Relaxed point defects in AlSc2Cu3O6 (P-3m1)

Each is one defect in a periodic cell, named by the atoms that it adds and removes. Nearby atoms may have rearranged, and its site needn't be the most stable one. Unless it was free, the lattice is the bulk crystal's, which may come from another functional.

Al in place of one Cu atom (Al10Cu26O54Sc18, charge +2), loosely relaxed in r2SCAN:
108
Lattice="9.2776 0 0 4.6388 8.0347 0 0 0 17.0779" pbc="T T T"
Al 6.188 0.005 -0.001
Al 4.641 2.682 -0.001
Al 7.735 2.683 -0.001
Al 3.095 5.361 -0.001
Al 9.28 5.36 -0.001
O 3.094 1.788 0.898
O 6.187 1.789 0.895
O 9.284 1.789 0.898
O 4.641 4.467 0.891
O 7.735 4.468 0.892
O 10.826 4.465 0.892
O 9.278 7.15 0.894
O 12.374 7.149 0.892
O 6.19 7.151 0.895
Cu 3.078 1.768 2.749
Cu 6.178 1.785 2.741
Cu 9.3 1.756 2.748
Cu 4.64 4.442 2.731
Cu 7.716 4.46 2.736
Cu 10.841 4.453 2.734
Cu 6.185 7.184 2.742
Cu 9.274 7.168 2.737
Cu 12.378 7.165 2.733
O 9.303 1.743 4.599
O 3.073 1.767 4.599
O 6.188 1.786 4.585
O 4.643 4.441 4.567
O 7.715 4.466 4.572
O 10.843 4.466 4.569
O 6.186 7.186 4.588
O 9.282 7.153 4.576
O 12.37 7.161 4.571
Sc 4.645 6.231 5.514
Sc 4.637 0.894 5.641
Sc 7.723 0.908 5.609
Sc 3.091 3.558 5.634
Sc 9.278 3.569 5.59
Sc 7.735 6.25 5.619
Sc 10.817 6.246 5.609
Sc 1.557 0.897 5.709
Sc 6.19 3.568 5.662
O 4.635 2.677 6.73
O 7.744 2.674 6.711
O 10.82 2.701 6.727
O 3.116 5.379 6.722
O 6.154 5.384 6.713
O 9.281 5.35 6.7
O 7.747 8.021 6.738
O 10.851 8.025 6.736
O 4.612 7.989 6.911
Cu 4.613 2.677 8.549
Cu 7.702 2.719 8.523
Cu 1.624 2.786 8.538
Cu 9.293 5.342 8.521
Cu 12.341 5.348 8.538
Cu 6.129 5.399 8.526
Al 13.545 7.5 8.54
Cu 10.896 7.985 8.547
Cu 3.168 0.009 8.55
O 13.888 8 10.166
O 1.579 2.693 10.349
O 7.721 2.693 10.335
O 6.176 5.378 10.337
O 9.284 5.363 10.341
O 3.095 0.025 10.363
O 4.634 2.685 10.37
O 12.378 5.404 10.355
O 10.876 8.025 10.36
Sc 6.188 1.8 11.447
Sc 9.284 1.808 11.367
Sc 7.74 4.472 11.439
Sc 10.816 4.463 11.438
Sc 6.208 7.149 11.444
Sc 9.276 7.151 11.413
Sc 3.098 1.795 11.494
Sc 4.646 4.463 11.454
Sc 12.357 7.144 11.582
O 1.502 0.893 12.473
O 4.659 0.885 12.502
O 7.77 0.927 12.488
O 9.276 3.55 12.478
O 3.091 3.601 12.506
O 6.194 3.585 12.497
O 10.8 6.244 12.511
O 4.668 6.262 12.5
O 7.731 6.262 12.488
Cu 1.512 0.895 14.324
Cu 4.654 0.887 14.339
Cu 7.767 0.919 14.333
Cu 3.085 3.59 14.342
Cu 6.207 3.585 14.337
Cu 9.27 3.559 14.328
Cu 7.734 6.247 14.333
Cu 10.804 6.242 14.346
Cu 4.663 6.268 14.34
O 1.547 0.899 16.174
O 4.642 0.898 16.182
O 7.737 0.901 16.179
O 3.094 3.574 16.183
O 6.19 3.575 16.181
O 9.278 3.573 16.178
O 4.644 6.255 16.182
O 7.733 6.252 16.18
O 10.825 6.252 16.185
Al 0.004 0.006 17.076
Al 3.095 0.006 17.075
Al 1.549 2.682 17.076
Al 6.188 5.361 17.076

Al in place of one Cu atom (Al10Cu26O54Sc18, charge +1, atomic moments summing to 0.7 μB), relaxed in r2SCAN:
108
Lattice="9.2776 0 0 4.6388 8.0347 0 0 0 17.0779" pbc="T T T"
Al 6.188 0.006 0
Al 7.735 2.683 -0.001
Al 3.095 5.361 -0.001
Al 9.279 5.36 -0.001
O 3.093 1.787 0.892
O 6.189 1.789 0.893
O 9.284 1.788 0.896
O 4.642 4.468 0.888
O 7.734 4.469 0.892
O 10.825 4.466 0.888
O 9.278 7.148 0.891
O 12.374 7.149 0.891
O 6.19 7.151 0.893
Cu 3.079 1.767 2.743
Cu 6.187 1.785 2.741
Cu 9.296 1.762 2.747
Cu 4.646 4.45 2.73
Cu 7.723 4.462 2.739
Cu 10.823 4.451 2.731
Cu 6.185 7.176 2.742
Cu 9.27 7.157 2.737
Cu 12.378 7.165 2.736
O 3.082 1.768 4.581
O 6.191 1.788 4.578
O 9.293 1.759 4.589
O 4.648 4.451 4.559
O 7.72 4.462 4.571
O 10.826 4.459 4.559
O 9.277 7.146 4.569
O 6.182 7.172 4.581
O 12.374 7.16 4.57
Sc 4.641 0.89 5.637
Sc 7.725 0.902 5.623
Sc 3.092 3.563 5.623
Sc 9.278 3.571 5.61
Sc 4.639 6.232 5.556
Sc 7.734 6.248 5.625
Sc 10.821 6.243 5.623
Sc 1.558 0.899 5.682
Sc 6.185 3.569 5.66
O 4.632 2.674 6.719
O 7.738 2.676 6.714
O 10.824 2.693 6.719
O 3.097 5.349 6.682
O 6.167 5.373 6.703
O 9.277 5.352 6.706
O 7.741 8.025 6.728
O 10.836 8.026 6.715
O 0.001 0.001 6.86
Cu 4.609 2.686 8.542
Cu 7.706 2.707 8.53
Cu 1.611 2.779 8.537
Cu 9.298 5.346 8.531
Cu 6.088 5.423 8.53
Cu 12.379 5.402 8.537
Al 13.597 7.556 8.537
Cu 7.789 8.024 8.545
Cu 10.939 7.956 8.543
O 9.28 0.007 10.212
O 7.725 2.694 10.346
O 3.097 0.016 10.361
O 1.568 2.692 10.356
O 4.635 2.682 10.366
O 6.181 5.369 10.355
O 9.279 5.357 10.355
O 12.365 5.367 10.392
O 10.852 8.029 10.373
Sc 6.187 1.793 11.437
Sc 9.282 1.805 11.388
Sc 4.639 4.465 11.443
Sc 7.732 4.471 11.448
Sc 10.822 4.465 11.447
Sc 6.2 7.148 11.436
Sc 9.28 7.148 11.417
Sc 3.097 1.793 11.473
Sc 12.357 7.138 11.533
O 1.516 0.894 12.484
O 4.65 0.889 12.504
O 7.76 0.914 12.494
O 3.093 3.58 12.515
O 6.188 3.574 12.504
O 9.273 3.556 12.494
O 4.661 6.265 12.503
O 7.73 6.264 12.497
O 10.808 6.252 12.519
Cu 1.519 0.898 14.327
Cu 4.65 0.894 14.337
Cu 7.762 0.916 14.333
Cu 3.091 3.574 14.343
Cu 6.2 3.576 14.337
Cu 9.271 3.553 14.333
Cu 4.661 6.269 14.337
Cu 7.73 6.257 14.334
Cu 10.808 6.252 14.347
O 1.546 0.898 16.177
O 4.642 0.898 16.183
O 7.736 0.9 16.181
O 3.095 3.574 16.186
O 6.19 3.575 16.184
O 9.278 3.572 16.182
O 4.644 6.255 16.182
O 7.733 6.253 16.182
O 10.826 6.254 16.188
Al 0.004 0.006 17.076
Al 3.095 0.005 17.075
Al 1.549 2.681 17.076
Al 4.642 2.682 17.076
Al 6.189 5.362 17.075

One interstitial Cu atom (Al19Cu58O114Sc38, charge +1), loosely relaxed in r2SCAN:
229
Lattice="10.8239 8.0347 0 -1.5463 13.3911 0 3.0925 0 17.0779" pbc="T T T"
Al -0.002 5.356 -0.001
Al 3.092 5.357 0.001
Al 6.186 5.357 -0.001
Al 1.546 8.033 0.003
Al 4.639 8.034 0.004
Al 7.731 8.035 0.003
Al 10.822 8.035 0
Al 0 10.711 0.001
Al 3.093 10.711 0
Al 6.184 10.711 0.005
Al 9.276 10.712 0
Al 4.639 13.39 0
Al 7.73 13.392 0.005
Al 3.094 16.069 -0.001
Al 6.186 16.07 -0.001
Al 9.277 16.069 0.004
Al 7.731 18.747 0.005
O -0.001 1.786 0.889
O 1.543 4.463 0.89
O 4.64 4.464 0.89
O -0.001 7.142 0.895
O 3.092 7.14 0.897
O 6.184 7.141 0.895
O 9.277 7.145 0.897
O 1.545 9.818 0.892
O 4.638 9.821 0.896
O 7.732 9.818 0.896
O 0 12.499 0.89
O 3.093 12.497 0.89
O 6.183 12.498 0.897
O 9.278 12.498 0.892
O 1.543 15.174 0.887
O 4.639 15.177 0.89
O 7.73 15.177 0.896
O 6.185 17.854 0.892
O 9.278 17.853 0.896
Cu 1.54 4.472 2.732
Cu 4.649 4.471 2.732
Cu 0.002 7.141 2.741
Cu 3.091 7.132 2.744
Cu 6.185 7.14 2.741
Cu 9.28 7.151 2.744
Cu 1.54 9.813 2.736
Cu 4.644 9.825 2.741
Cu 7.731 9.816 2.741
Cu 10.814 9.819 2.732
Cu 0.001 12.49 2.733
Cu 3.097 12.488 2.732
Cu 6.179 12.499 2.744
Cu 9.271 12.5 2.736
Cu 1.536 15.172 2.729
Cu 4.652 15.179 2.733
Cu 7.727 15.177 2.743
Cu 6.185 17.853 2.736
Cu 9.283 17.851 2.742
O 3.092 1.784 4.562
O 1.536 4.473 4.561
O 4.65 4.472 4.561
O 3.094 7.13 4.577
O 6.181 7.138 4.573
O 9.287 7.147 4.577
O 1.546 9.814 4.566
O 4.639 9.824 4.572
O 7.736 9.817 4.573
O 10.809 9.823 4.561
O -0.002 12.483 4.562
O 3.096 12.482 4.561
O 6.175 12.502 4.577
O 9.272 12.501 4.566
O 4.653 15.179 4.562
O 7.726 15.177 4.575
O 10.826 15.172 4.573
O 6.19 17.856 4.566
O 9.281 17.857 4.574
Sc 1.525 0.879 5.562
Sc 3.092 3.594 5.562
Sc 7.735 6.253 5.632
Sc 0 8.922 5.639
Sc 3.095 8.921 5.631
Sc 6.185 8.926 5.634
Sc 1.546 11.588 5.624
Sc 7.725 11.606 5.632
Sc 10.809 11.613 5.621
Sc 3.113 14.27 5.562
Sc 9.274 14.285 5.638
Sc 4.653 16.969 5.622
Sc 7.736 16.963 5.639
Sc 1.544 6.254 5.658
Sc 4.642 6.253 5.659
Sc 9.272 8.926 5.659
Sc 4.642 11.599 5.658
Sc 6.191 14.282 5.659
Sc 9.275 19.634 5.657
O 1.529 2.686 6.726
O 4.654 2.686 6.726
O 3.092 5.327 6.712
O 6.194 5.35 6.716
O 1.55 8.035 6.715
O 4.639 8.036 6.716
O 7.729 8.031 6.716
O 10.849 8.047 6.712
O 0.008 10.709 6.718
O 3.086 10.706 6.715
O 6.188 10.71 6.715
O 9.277 10.721 6.715
O 1.546 13.372 6.726
O 4.614 13.404 6.711
O 7.733 13.387 6.716
O 10.818 13.384 6.717
O 6.183 16.077 6.718
O 9.278 16.068 6.714
O 7.729 18.748 6.715
Cu 3.094 1.789 7.814
Cu 3.093 5.344 8.545
Cu 6.195 5.334 8.546
Cu 1.554 8.04 8.542
Cu 4.637 8.037 8.543
Cu 7.73 8.031 8.544
Cu 10.839 8.048 8.546
Cu 3.078 10.718 8.546
Cu 6.186 10.709 8.543
Cu 9.291 10.725 8.546
Cu 4.627 13.396 8.544
Cu 7.737 13.388 8.542
Cu 10.818 13.37 8.547
Cu 6.168 16.089 8.548
Cu 9.275 16.071 8.542
Cu 7.731 18.749 8.542
Cu 10.848 18.754 8.548
Cu 4.999 2.891 8.57
Cu 12.007 10.913 8.569
Cu 1.545 12.979 8.569
O 4.686 2.707 10.369
O 3.093 5.342 10.374
O 6.18 5.357 10.373
O 1.545 8.037 10.367
O 4.643 8.036 10.369
O 7.73 8.038 10.369
O 10.837 8.044 10.375
O 3.096 10.719 10.373
O 6.184 10.71 10.368
O 9.281 10.709 10.374
O 12.322 10.741 10.369
O 1.546 13.337 10.369
O 4.625 13.399 10.373
O 7.735 13.395 10.366
O 10.83 13.392 10.375
O 6.182 16.067 10.375
O 9.278 16.071 10.368
O 7.733 18.746 10.367
O 10.823 18.753 10.375
Sc 3.092 1.786 11.343
Sc 7.733 4.467 11.445
Sc 3.093 7.141 11.429
Sc 6.188 7.143 11.449
Sc 9.28 7.143 11.429
Sc 1.549 9.82 11.445
Sc 4.638 9.818 11.45
Sc 7.73 9.823 11.449
Sc 6.184 12.501 11.427
Sc 9.276 12.499 11.445
Sc 7.734 15.177 11.447
Sc 10.824 15.18 11.446
Sc 9.277 17.854 11.448
Sc 4.638 4.468 11.484
Sc 10.822 9.819 11.485
Sc 3.095 12.498 11.484
Sc 12.372 12.502 11.483
Sc 4.641 15.174 11.483
Sc 10.821 20.534 11.484
O 3.092 3.537 12.502
O 6.198 3.578 12.528
O 1.549 6.261 12.518
O 4.636 6.26 12.518
O 7.736 6.253 12.512
O 3.094 8.922 12.512
O 6.186 8.928 12.515
O 9.27 8.92 12.519
O 12.4 8.946 12.504
O 1.546 11.593 12.53
O 4.651 11.604 12.517
O 7.726 11.609 12.511
O 10.812 11.614 12.53
O 3.061 14.302 12.502
O 6.193 14.277 12.517
O 9.281 14.286 12.513
O 7.731 16.961 12.512
O 10.823 16.965 12.514
O 9.267 19.638 12.519
Cu 3.085 3.546 14.335
Cu 4.641 6.254 14.346
Cu 7.728 6.252 14.342
Cu 10.824 6.25 14.346
Cu 3.089 8.922 14.342
Cu 6.189 8.929 14.344
Cu 9.27 8.926 14.346
Cu 12.384 8.938 14.337
Cu 4.65 11.603 14.344
Cu 7.725 11.602 14.342
Cu 3.064 14.294 14.335
Cu 6.188 14.279 14.344
Cu 9.284 14.289 14.343
Cu 12.368 14.29 14.346
Cu 7.731 16.96 14.341
Cu 10.825 16.96 14.344
Cu 6.193 3.576 14.351
Cu 1.542 11.599 14.353
Cu 10.822 11.608 14.354
O 3.089 3.57 16.184
O 6.185 3.57 16.194
O 4.639 6.25 16.192
O 7.73 6.25 16.191
O 10.825 6.25 16.193
O 3.091 8.927 16.191
O 6.186 8.926 16.192
O 9.276 8.927 16.193
O 12.368 8.926 16.187
O 4.639 11.603 16.189
O 7.732 11.604 16.19
O 10.822 11.605 16.198
O 3.09 14.284 16.184
O 6.183 14.283 16.19
O 9.279 14.283 16.191
O 12.369 14.284 16.193
O 7.732 16.963 16.188
O 10.824 16.961 16.192
O 12.367 19.639 16.197
Al 4.635 2.679 17.074
Al 4.637 13.388 17.074

One interstitial Sc atom (Al19Cu57O114Sc39, charge +3), relaxed in r2SCAN:
229
Lattice="10.8239 8.0347 0 -1.5463 13.3911 0 3.0925 0 17.0779" pbc="T T T"
Al 1.545 2.679 0.004
Al -0.002 5.358 0.007
Al 3.089 5.355 0.007
Al 6.184 5.358 0.01
Al 1.545 8.035 0.008
Al 4.637 8.035 0.006
Al 7.73 8.036 0.003
Al 10.824 8.035 0.007
Al -0.002 10.714 0.007
Al 3.091 10.712 0.009
Al 6.184 10.713 0.002
Al 9.276 10.715 0.006
Al 1.546 13.39 0.006
Al 4.637 13.392 0.011
Al 7.731 13.392 0.007
Al 3.089 16.07 0.007
Al 6.183 16.071 0.015
Al 9.276 16.07 0.007
Al 7.731 18.75 0.007
O 0.001 1.787 0.908
O 1.545 4.461 0.91
O 4.631 4.46 0.911
O -0.001 7.141 0.901
O 3.087 7.14 0.901
O 6.186 7.143 0.9
O 9.279 7.145 0.899
O 1.545 9.824 0.91
O 4.641 9.819 0.9
O 7.731 9.821 0.897
O -0.001 12.5 0.91
O 3.088 12.499 0.911
O 6.186 12.496 0.9
O 9.278 12.497 0.908
O 1.543 15.178 0.904
O 4.634 15.176 0.915
O 7.732 15.178 0.905
O 6.181 17.859 0.913
O 9.277 17.861 0.901
Cu 0.004 7.138 2.744
Cu 3.086 7.133 2.743
Cu 6.188 7.139 2.744
Cu 9.283 7.149 2.742
Cu 4.646 9.826 2.743
Cu 7.733 9.818 2.742
Cu 6.184 12.497 2.743
Cu 1.536 15.176 2.747
Cu 7.73 15.179 2.747
Cu 9.287 17.858 2.744
Cu 1.535 4.441 2.758
Cu 4.653 4.446 2.757
Cu 1.546 9.848 2.757
Cu 10.842 9.842 2.756
Cu 0.026 12.494 2.759
Cu 3.066 12.492 2.757
Cu 9.308 12.482 2.756
Cu 4.632 15.201 2.761
Cu 6.162 17.847 2.759
O 3.096 1.784 4.595
O 1.534 4.431 4.606
O 4.662 4.43 4.604
O 0.01 7.138 4.578
O 3.092 7.132 4.576
O 6.186 7.138 4.577
O 9.291 7.142 4.575
O 4.643 9.824 4.577
O 7.74 9.818 4.576
O 1.549 9.867 4.6
O 10.851 9.851 4.604
O 0.041 12.499 4.607
O 3.059 12.498 4.603
O 6.186 12.505 4.576
O 9.325 12.475 4.599
O 4.627 15.207 4.607
O 7.731 15.173 4.58
O 6.151 17.83 4.601
O 9.283 17.86 4.578
Sc 1.53 0.878 5.589
Sc 3.098 3.596 5.584
Sc 1.551 6.258 5.647
Sc 4.644 6.259 5.637
Sc 7.738 6.252 5.627
Sc 0.004 8.921 5.631
Sc 3.098 8.924 5.624
Sc 6.189 8.926 5.642
Sc 9.274 8.923 5.635
Sc 4.653 11.599 5.636
Sc 7.734 11.604 5.626
Sc 3.12 14.27 5.581
Sc 6.199 14.277 5.648
Sc 9.279 14.285 5.632
Sc 7.742 16.963 5.633
Sc 9.275 19.636 5.645
Sc 1.551 11.593 5.699
Sc 10.82 11.61 5.698
Sc 4.655 16.968 5.697
O 3.099 5.333 6.709
O 6.189 5.367 6.735
O 1.553 8.037 6.72
O 4.637 8.032 6.718
O 7.741 8.031 6.719
O 10.846 8.047 6.71
O -0.005 10.708 6.737
O 3.108 10.708 6.733
O 6.192 10.718 6.719
O 9.276 10.705 6.734
O 4.623 13.399 6.708
O 7.739 13.386 6.721
O 10.83 13.399 6.738
O 6.199 16.063 6.738
O 9.284 16.068 6.719
O 7.734 18.748 6.721
O 1.685 2.603 6.912
O 4.519 2.603 6.912
O 1.556 13.539 6.913
Sc 3.121 1.785 8.353
Cu 3.085 5.413 8.528
Cu 4.633 8.04 8.548
Cu 7.729 8.029 8.548
Cu 10.777 8.016 8.53
Cu 6.187 10.709 8.548
Cu 4.687 13.359 8.527
Cu 9.274 16.073 8.549
Cu 5.393 3.114 8.588
Cu 6.243 5.432 8.554
Cu 1.553 8.038 8.552
Cu 3.13 10.636 8.552
Cu 9.201 10.718 8.554
Cu 11.657 11.12 8.592
Cu 1.543 12.544 8.593
Cu 7.733 13.391 8.552
Cu 10.783 13.456 8.557
Cu 6.278 16.08 8.557
Cu 7.729 18.749 8.553
Cu 10.784 18.672 8.556
O 4.527 2.618 10.229
O 1.541 13.508 10.247
O 1.632 2.628 10.262
O 3.081 5.367 10.344
O 10.812 8.035 10.346
O 4.639 13.388 10.342
O 6.197 5.359 10.37
O 1.54 8.049 10.38
O 4.634 8.038 10.375
O 7.722 8.037 10.374
O 3.08 10.704 10.368
O 6.18 10.713 10.374
O 9.266 10.726 10.37
O 7.735 13.39 10.38
O 10.806 13.396 10.373
O 6.188 16.085 10.373
O 9.271 16.072 10.375
O 7.714 18.742 10.382
O 10.821 18.738 10.372
Sc 4.626 4.467 11.395
Sc 10.82 9.818 11.412
Sc 3.09 12.505 11.409
Sc 12.369 12.502 11.416
Sc 4.63 15.173 11.4
Sc 10.814 20.541 11.408
Sc 7.725 4.467 11.505
Sc 3.087 7.146 11.458
Sc 6.175 7.147 11.464
Sc 9.27 7.143 11.453
Sc 1.541 9.821 11.497
Sc 4.638 9.824 11.464
Sc 7.724 9.818 11.464
Sc 6.18 12.5 11.457
Sc 9.27 12.502 11.496
Sc 7.729 15.173 11.464
Sc 10.821 15.186 11.463
Sc 9.263 17.857 11.463
Sc 3.085 1.789 11.578
O 6.131 3.547 12.481
O 3.093 3.596 12.502
O 4.63 6.215 12.499
O 7.727 6.26 12.526
O 3.092 8.926 12.523
O 6.179 8.929 12.52
O 9.299 8.94 12.5
O 12.347 8.919 12.504
O 4.607 11.627 12.502
O 7.718 11.606 12.523
O 10.857 11.585 12.488
O 1.54 11.657 12.484
O 3.108 14.277 12.5
O 6.148 14.301 12.5
O 9.274 14.291 12.526
O 12.366 14.259 12.503
O 7.726 16.959 12.53
O 10.812 16.967 12.526
O 9.296 19.661 12.501
Cu 3.091 3.592 14.344
Cu 6.142 3.554 14.33
Cu 4.632 6.229 14.339
Cu 10.841 6.265 14.34
Cu 9.293 8.933 14.338
Cu 12.36 8.923 14.345
Cu 1.539 11.634 14.332
Cu 4.623 11.619 14.341
Cu 10.843 11.595 14.333
Cu 3.109 14.274 14.343
Cu 6.167 14.291 14.34
Cu 12.37 14.269 14.341
Cu 7.722 6.256 14.355
Cu 3.088 8.928 14.353
Cu 6.185 8.931 14.35
Cu 7.716 11.603 14.353
Cu 9.276 14.297 14.356
Cu 7.731 16.954 14.359
Cu 10.816 16.964 14.356
O 3.092 3.571 16.192
O 6.18 3.571 16.184
O 4.636 6.244 16.189
O 7.729 6.246 16.198
O 10.825 6.248 16.19
O 3.092 8.928 16.197
O 6.181 8.928 16.195
O 9.277 8.927 16.186
O 12.373 8.931 16.191
O 4.636 11.608 16.192
O 7.726 11.608 16.197
O 10.825 11.608 16.184
O 3.091 14.283 16.192
O 6.184 14.285 16.192
O 9.273 14.289 16.2
O 12.367 14.282 16.191
O 7.729 16.962 16.203
O 10.819 16.965 16.199
O 12.372 19.644 16.184

Sc in place of one Cu atom (Al19Cu56O114Sc39, charge +2), relaxed in r2SCAN:
228
Lattice="10.8239 8.0347 0 -1.5463 13.3911 0 3.0925 0 17.0779" pbc="T T T"
Al 1.547 2.679 0.007
Al 0 5.358 0
Al 3.092 5.357 0.003
Al 6.188 5.358 0.006
Al 1.546 8.036 0.001
Al 4.64 8.039 0.004
Al 3.094 10.716 0.001
Al 1.547 13.395 0.007
Al 4.641 13.393 -0.001
Al 3.093 16.072 0.003
Al 6.187 16.074 0
Al 7.732 18.75 -0.001
O -0.005 1.783 0.906
O 1.548 4.465 0.892
O 4.642 4.464 0.892
O 0 7.143 0.894
O 3.093 7.143 0.895
O 6.189 7.147 0.896
O 9.278 7.151 0.889
O 1.547 9.822 0.893
O 4.644 9.822 0.893
O 7.736 9.823 0.89
O -0.002 12.5 0.896
O 3.096 12.501 0.894
O 6.189 12.499 0.891
O 9.275 12.499 0.889
O 1.544 15.179 0.908
O 4.642 15.182 0.888
O 7.733 15.183 0.896
O 6.188 17.859 0.904
O 9.276 17.859 0.887
Cu 1.549 4.468 2.736
Cu 4.647 4.468 2.736
Cu 0.004 7.144 2.74
Cu 3.091 7.135 2.74
Cu 6.204 7.149 2.746
Cu 9.257 7.162 2.735
Cu 1.543 9.826 2.738
Cu 4.654 9.825 2.739
Cu 7.737 9.81 2.74
Cu 0.005 12.537 2.741
Cu 3.101 12.495 2.739
Cu 6.184 12.493 2.737
Cu 9.279 12.498 2.734
Cu 4.651 15.183 2.732
Cu 7.732 15.197 2.745
Cu 9.271 17.833 2.73
Cu 10.841 9.79 2.76
Cu 1.512 15.162 2.76
Cu 6.21 17.866 2.757
O 3.051 1.759 4.6
O 1.553 4.468 4.565
O 4.647 4.468 4.565
O 0.009 7.148 4.573
O 3.098 7.141 4.572
O 6.214 7.139 4.585
O 9.257 7.154 4.574
O 1.541 9.83 4.57
O 4.653 9.821 4.572
O 7.749 9.807 4.577
O 10.848 9.773 4.609
O 0.016 12.545 4.581
O 3.099 12.495 4.571
O 6.19 12.495 4.569
O 9.278 12.499 4.563
O 4.644 15.179 4.561
O 7.736 15.215 4.583
O 9.268 17.828 4.563
O 6.23 17.876 4.602
Sc 9.297 19.633 5.477
Sc 3.098 3.569 5.624
Sc 1.553 6.244 5.646
Sc 4.641 6.251 5.635
Sc 0.014 8.92 5.636
Sc 3.099 8.929 5.623
Sc 6.184 8.933 5.631
Sc 9.281 8.94 5.635
Sc 1.563 11.61 5.633
Sc 4.644 11.61 5.644
Sc 7.735 11.61 5.636
Sc 10.831 11.608 5.613
Sc 3.096 14.288 5.623
Sc 6.191 14.281 5.62
Sc 9.283 14.283 5.624
Sc 4.64 16.962 5.611
Sc 7.732 6.253 5.661
Sc 7.743 16.964 5.682
Sc 1.549 0.89 5.755
O 1.548 2.7 6.722
O 4.651 2.682 6.706
O 3.105 5.354 6.712
O 6.199 5.351 6.714
O 1.553 8.043 6.714
O 4.647 8.038 6.712
O 3.092 10.711 6.715
O 6.194 10.709 6.715
O 9.285 10.71 6.703
O 1.572 13.379 6.737
O 4.647 13.399 6.711
O 7.735 13.397 6.709
O 10.822 13.386 6.708
O 6.183 16.069 6.721
O 9.292 16.071 6.723
O 10.792 18.772 6.698
O 7.751 8.039 6.764
O 7.814 18.845 6.83
O 10.777 7.94 6.852
Cu 4.628 2.674 8.539
Cu 1.625 2.806 8.538
Cu 3.089 5.336 8.542
Cu 6.174 5.325 8.536
Sc 10.183 7.051 8.53
Cu 1.566 8.042 8.538
Cu 4.633 8.043 8.538
Cu 3.095 10.72 8.542
Cu 6.194 10.717 8.541
Cu 9.212 10.813 8.52
Cu 4.62 13.405 8.539
Cu 7.744 13.387 8.54
Cu 10.819 13.368 8.538
Cu 6.142 15.998 8.541
Cu 9.254 16.057 8.543
Cu 7.451 18.095 8.549
Cu 10.898 18.694 8.507
Cu 7.596 8.111 8.573
Cu 1.669 13.397 8.555
O 10.75 7.95 10.218
O 9.248 10.728 10.338
O 10.817 18.756 10.318
O 7.766 18.866 10.265
O 4.634 2.68 10.371
O 3.089 5.358 10.371
O 6.179 5.367 10.356
O 1.542 8.048 10.362
O 4.639 8.043 10.363
O 7.767 8.02 10.379
O 3.089 10.717 10.37
O 6.183 10.711 10.367
O 12.386 10.727 10.354
O 1.546 13.399 10.371
O 4.63 13.403 10.368
O 7.732 13.41 10.37
O 10.821 13.394 10.368
O 6.184 16.065 10.362
O 9.26 16.08 10.365
Sc 10.817 9.823 11.321
Sc 4.632 4.465 11.449
Sc 7.725 4.475 11.398
Sc 3.086 7.143 11.441
Sc 6.168 7.149 11.438
Sc 1.549 9.824 11.45
Sc 6.181 12.51 11.432
Sc 10.824 15.181 11.433
Sc 9.279 17.858 11.426
Sc 10.828 20.542 11.413
Sc 3.086 1.793 11.465
Sc 4.635 9.827 11.458
Sc 7.725 9.837 11.452
Sc 3.092 12.502 11.452
Sc 9.276 12.503 11.452
Sc 12.364 12.502 11.459
Sc 4.627 15.183 11.46
Sc 7.729 15.178 11.48
Sc 9.26 7.154 11.612
O 3.092 3.577 12.519
O 6.212 3.595 12.498
O 7.707 6.229 12.518
O 4.639 6.258 12.507
O 3.082 8.934 12.508
O 6.194 8.924 12.509
O 12.312 8.919 12.46
O 9.309 8.967 12.5
O 1.515 11.619 12.496
O 4.639 11.613 12.51
O 7.723 11.612 12.507
O 10.817 11.556 12.478
O 3.085 14.288 12.518
O 6.178 14.289 12.516
O 9.285 14.291 12.513
O 12.361 14.294 12.508
O 7.724 17.01 12.483
O 10.805 16.981 12.494
O 9.303 19.635 12.504
Cu 3.086 3.576 14.347
Cu 6.2 3.582 14.337
Cu 4.644 6.249 14.339
Cu 10.85 6.247 14.342
Cu 3.08 8.932 14.34
Cu 6.188 8.933 14.342
Cu 12.332 8.931 14.309
Cu 9.31 8.961 14.338
Cu 1.528 11.614 14.334
Cu 4.644 11.612 14.341
Cu 7.722 11.603 14.339
Cu 10.822 11.574 14.319
Cu 3.094 14.283 14.347
Cu 6.179 14.293 14.346
Cu 9.289 14.295 14.342
Cu 12.365 14.29 14.339
Cu 7.727 16.986 14.328
Cu 10.816 16.974 14.332
Cu 7.714 6.232 14.35
O 3.094 3.569 16.191
O 6.188 3.57 16.186
O 4.64 6.249 16.185
O 7.734 6.253 16.192
O 10.826 6.25 16.188
O 3.092 8.93 16.185
O 6.186 8.93 16.188
O 9.281 8.929 16.184
O 12.372 8.933 16.166
O 4.639 11.61 16.188
O 7.73 11.608 16.184
O 10.823 11.605 16.172
O 3.093 14.288 16.192
O 6.183 14.29 16.192
O 9.281 14.287 16.187
O 12.369 14.286 16.185
O 7.737 16.969 16.179
O 10.822 16.966 16.182
O 12.37 19.646 16.183
Al 3.092 0.007 17.074
Al 10.826 8.04 17.074
Al 3.095 10.717 17.075
Al 9.28 10.718 17.075
Al 12.371 10.714 17.074
Al 10.825 13.392 17.075
Al 12.37 16.069 17.076
